Relaxed surfaces of TaMnGa6 (P4/mmm)

Miller indices refer to the conventional cell with roughly a = 3.8 Å, c = 8.4 Å. A slab's termination, or an adsorbate's site, needn't be the most stable one. Unless it was free, the lattice is the bulk crystal's, which may come from another functional.

A (112) slab (48 Ga, 8 Mn and 8 Ta atoms), relaxed in RPBE:
64
Lattice="5.4814 0 0 0 20.3813 0 0 0 21.8988" pbc="T T F"
Ga 2.741 7.168 7.032
Ga 2.741 17.359 7.032
Ga 2.741 2.101 7.261
Ga 1.319 9.728 7.329
Ga 4.163 9.728 7.329
Ga 2.741 12.292 7.261
Ga 1.319 19.919 7.329
Ga 4.163 19.919 7.329
Ga 1.338 4.64 7.359
Ga 4.144 4.64 7.359
Ga 1.338 14.831 7.359
Ga 4.144 14.831 7.359
Ta 0 7.138 7.619
Ta 0 17.329 7.619
Mn 0 2.003 7.705
Mn 0 12.194 7.705
Mn 2.741 0.684 9.732
Ga 1.404 8.301 9.726
Ga 4.078 8.301 9.726
Mn 2.741 10.875 9.732
Ga 1.404 18.492 9.726
Ga 4.078 18.492 9.726
Ga 1.388 3.146 9.771
Ga 4.093 3.146 9.771
Ga 0 5.653 9.804
Ta 2.741 5.748 9.753
Ga 1.388 13.337 9.771
Ga 4.093 13.337 9.771
Ga 0 15.844 9.804
Ta 2.741 15.939 9.753
Ga 0 0.508 9.86
Ga 0 10.699 9.86
Ga 2.741 9.554 12.039
Ga 2.741 19.745 12.039
Ta 0 4.314 12.145
Ga 2.741 4.409 12.095
Ga 1.352 6.916 12.128
Ga 4.129 6.916 12.128
Ta 0 14.505 12.145
Ga 2.741 14.6 12.095
Ga 1.352 17.106 12.128
Ga 4.129 17.106 12.128
Ga 1.337 1.761 12.173
Ga 4.145 1.761 12.173
Mn 0 9.378 12.167
Ga 1.337 11.951 12.173
Ga 4.145 11.951 12.173
Mn 0 19.568 12.167
Mn 2.741 8.059 14.194
Mn 2.741 18.249 14.194
Ta 2.741 2.924 14.28
Ta 2.741 13.115 14.28
Ga 1.403 5.422 14.539
Ga 4.079 5.422 14.539
Ga 1.403 15.612 14.539
Ga 4.079 15.612 14.539
Ga 1.422 0.334 14.569
Ga 4.06 0.334 14.569
Ga 0 7.961 14.637
Ga 1.422 10.525 14.569
Ga 4.06 10.525 14.569
Ga 0 18.151 14.637
Ga 0 2.894 14.867
Ga 0 13.084 14.867

A (112) slab with H added as an adsorbate (96 Ga, 1 H, 16 Mn and 16 Ta atoms), relaxed in RPBE with the first 64 atoms held:
129
Lattice="10.9629 0 0 0 20.3813 0 0 0 21.8988" pbc="T T F"
Ga 2.741 7.168 5.782
Ga 8.222 7.168 5.782
Ga 2.741 17.359 5.782
Ga 8.222 17.359 5.782
Ga 2.741 2.101 6.011
Ga 8.222 2.101 6.011
Ga 2.741 12.292 6.011
Ga 8.222 12.292 6.011
Ga 1.338 4.64 6.109
Ga 4.144 4.64 6.109
Ga 6.819 4.64 6.109
Ga 9.625 4.64 6.109
Ga 1.319 9.728 6.079
Ga 4.163 9.728 6.079
Ga 6.8 9.728 6.079
Ga 9.644 9.728 6.079
Ga 1.338 14.831 6.109
Ga 4.144 14.831 6.109
Ga 6.819 14.831 6.109
Ga 9.625 14.831 6.109
Ga 1.319 19.919 6.079
Ga 4.163 19.919 6.079
Ga 6.8 19.919 6.079
Ga 9.644 19.919 6.079
Ta 0 7.138 6.369
Ta 5.481 7.138 6.369
Ta 0 17.329 6.369
Ta 5.481 17.329 6.369
Mn 0 2.003 6.455
Mn 5.481 2.003 6.455
Mn 0 12.194 6.455
Mn 5.481 12.194 6.455
Mn 2.741 0.684 8.482
Mn 8.222 0.684 8.482
Ga 1.388 3.146 8.521
Ga 4.093 3.146 8.521
Ga 6.87 3.146 8.521
Ga 9.575 3.146 8.521
Ta 2.741 5.748 8.503
Ta 8.222 5.748 8.503
Ga 1.404 8.301 8.476
Ga 4.078 8.301 8.476
Ga 6.885 8.301 8.476
Ga 9.559 8.301 8.476
Mn 2.741 10.875 8.482
Mn 8.222 10.875 8.482
Ga 1.388 13.337 8.521
Ga 4.093 13.337 8.521
Ga 6.87 13.337 8.521
Ga 9.575 13.337 8.521
Ta 2.741 15.939 8.503
Ta 8.222 15.939 8.503
Ga 1.404 18.492 8.476
Ga 4.078 18.492 8.476
Ga 6.885 18.492 8.476
Ga 9.559 18.492 8.476
Ga 0 0.508 8.61
Ga 5.481 0.508 8.61
Ga 0 5.653 8.554
Ga 5.481 5.653 8.554
Ga 0 10.699 8.61
Ga 5.481 10.699 8.61
Ga 0 15.844 8.554
Ga 5.481 15.844 8.554
Ga 8.222 4.401 10.84
Ga 8.222 9.55 10.791
Ga 2.741 9.557 10.791
Ga 2.741 14.601 10.846
Ga 8.222 14.599 10.846
Ga 2.741 19.748 10.786
Ga 8.222 19.746 10.791
Ga 1.332 1.762 10.927
Ga 4.151 1.762 10.927
Ga 6.82 1.767 10.923
Ga 9.625 1.767 10.923
Ta 0.007 4.314 10.895
Ta 5.475 4.314 10.895
Ga 2.741 4.424 10.867
Ga 1.353 6.92 10.876
Ga 4.129 6.92 10.876
Ga 6.833 6.914 10.874
Ga 9.611 6.914 10.874
Mn -0.001 9.379 10.92
Mn 5.482 9.379 10.92
Ga 1.335 11.954 10.921
Ga 4.146 11.954 10.921
Ga 6.818 11.952 10.92
Ga 9.626 11.952 10.92
Ta 0 14.506 10.897
Ta 5.482 14.506 10.897
Ga 1.352 17.109 10.875
Ga 4.13 17.109 10.875
Ga 6.833 17.11 10.876
Ga 9.612 17.11 10.876
Mn 0 19.573 10.912
Mn 5.482 19.574 10.912
Mn 2.741 8.063 12.947
Mn 2.741 18.242 12.944
Ta 8.223 2.926 13.033
Mn 8.222 8.053 12.95
Ta 2.741 13.113 13.03
Ta 8.222 13.112 13.031
Mn 8.222 18.249 12.951
Ta 2.741 2.924 13.118
Ga 1.419 0.319 13.301
Ga 4.063 0.32 13.301
Ga 6.906 0.339 13.323
Ga 9.539 0.339 13.322
Ga 1.397 5.432 13.291
Ga 4.085 5.431 13.292
Ga 6.888 5.415 13.277
Ga 9.557 5.415 13.277
Ga 1.422 10.526 13.316
Ga 4.059 10.526 13.315
Ga 6.903 10.524 13.315
Ga 9.541 10.524 13.315
Ga 1.403 15.61 13.29
Ga 4.078 15.61 13.29
Ga 6.884 15.61 13.29
Ga 9.561 15.61 13.29
Ga 5.487 7.959 13.387
Ga 10.957 7.959 13.387
Ga 5.483 18.153 13.385
Ga 10.961 18.153 13.385
Ga 5.489 2.873 13.635
Ga 10.956 2.872 13.635
Ga 0.001 13.081 13.619
Ga 5.481 13.081 13.619
H 2.737 2.852 14.915

A (112) slab (96 Ga, 16 Mn and 16 Ta atoms), relaxed in RPBE with the first 64 atoms held:
128
Lattice="10.9629 0 0 0 20.3813 0 0 0 21.8988" pbc="T T F"
Ga 2.741 7.168 5.782
Ga 8.222 7.168 5.782
Ga 2.741 17.359 5.782
Ga 8.222 17.359 5.782
Ga 2.741 2.101 6.011
Ga 8.222 2.101 6.011
Ga 2.741 12.292 6.011
Ga 8.222 12.292 6.011
Ga 1.338 4.64 6.109
Ga 4.144 4.64 6.109
Ga 6.819 4.64 6.109
Ga 9.625 4.64 6.109
Ga 1.319 9.728 6.079
Ga 4.163 9.728 6.079
Ga 6.8 9.728 6.079
Ga 9.644 9.728 6.079
Ga 1.338 14.831 6.109
Ga 4.144 14.831 6.109
Ga 6.819 14.831 6.109
Ga 9.625 14.831 6.109
Ga 1.319 19.919 6.079
Ga 4.163 19.919 6.079
Ga 6.8 19.919 6.079
Ga 9.644 19.919 6.079
Ta 0 7.138 6.369
Ta 5.481 7.138 6.369
Ta 0 17.329 6.369
Ta 5.481 17.329 6.369
Mn 0 2.003 6.455
Mn 5.481 2.003 6.455
Mn 0 12.194 6.455
Mn 5.481 12.194 6.455
Mn 2.741 0.684 8.482
Mn 8.222 0.684 8.482
Ga 1.388 3.146 8.521
Ga 4.093 3.146 8.521
Ga 6.87 3.146 8.521
Ga 9.575 3.146 8.521
Ta 2.741 5.748 8.503
Ta 8.222 5.748 8.503
Ga 1.404 8.301 8.476
Ga 4.078 8.301 8.476
Ga 6.885 8.301 8.476
Ga 9.559 8.301 8.476
Mn 2.741 10.875 8.482
Mn 8.222 10.875 8.482
Ga 1.388 13.337 8.521
Ga 4.093 13.337 8.521
Ga 6.87 13.337 8.521
Ga 9.575 13.337 8.521
Ta 2.741 15.939 8.503
Ta 8.222 15.939 8.503
Ga 1.404 18.492 8.476
Ga 4.078 18.492 8.476
Ga 6.885 18.492 8.476
Ga 9.559 18.492 8.476
Ga 0 0.508 8.61
Ga 5.481 0.508 8.61
Ga 0 5.653 8.554
Ga 5.481 5.653 8.554
Ga 0 10.699 8.61
Ga 5.481 10.699 8.61
Ga 0 15.844 8.554
Ga 5.481 15.844 8.554
Ga 2.741 4.413 10.848
Ga 8.222 4.409 10.847
Ga 2.741 9.554 10.793
Ga 8.222 9.554 10.794
Ga 2.741 14.601 10.848
Ga 8.222 14.601 10.848
Ga 2.741 19.747 10.794
Ga 8.222 19.745 10.793
Ga 1.337 1.765 10.919
Ga 4.145 1.765 10.92
Ga 6.818 1.763 10.922
Ga 9.627 1.763 10.922
Ta 0.001 4.315 10.896
Ta 5.481 4.315 10.896
Ga 1.352 6.919 10.877
Ga 4.13 6.919 10.878
Ga 6.833 6.916 10.879
Ga 9.611 6.916 10.879
Mn 0 9.382 10.918
Mn 5.481 9.382 10.918
Ga 1.336 11.953 10.922
Ga 4.145 11.953 10.922
Ga 6.818 11.953 10.922
Ga 9.626 11.953 10.922
Ta 0 14.506 10.897
Ta 5.481 14.506 10.897
Ga 1.352 17.108 10.878
Ga 4.13 17.109 10.878
Ga 6.833 17.108 10.878
Ga 9.612 17.108 10.878
Mn 0 19.574 10.918
Mn 5.482 19.574 10.918
Mn 2.741 18.25 12.949
Ta 2.741 2.924 13.03
Ta 8.223 2.923 13.032
Mn 2.741 8.056 12.95
Mn 8.222 8.056 12.951
Ta 2.741 13.114 13.033
Ta 8.222 13.114 13.033
Mn 8.222 18.248 12.951
Ga 1.423 0.339 13.318
Ga 4.059 0.339 13.319
Ga 6.904 0.338 13.318
Ga 9.541 0.338 13.318
Ga 1.403 5.419 13.292
Ga 4.079 5.418 13.293
Ga 6.884 5.419 13.293
Ga 9.561 5.419 13.294
Ga 1.422 10.528 13.32
Ga 4.059 10.528 13.32
Ga 6.903 10.528 13.32
Ga 9.541 10.528 13.32
Ga 1.403 15.611 13.294
Ga 4.079 15.611 13.294
Ga 6.884 15.611 13.293
Ga 9.561 15.611 13.293
Ga 0 7.963 13.388
Ga 5.481 7.962 13.388
Ga 0.002 18.154 13.388
Ga 5.48 18.154 13.388
Ga 0.001 2.89 13.633
Ga 5.481 2.891 13.633
Ga 0 13.083 13.614
Ga 5.481 13.083 13.614
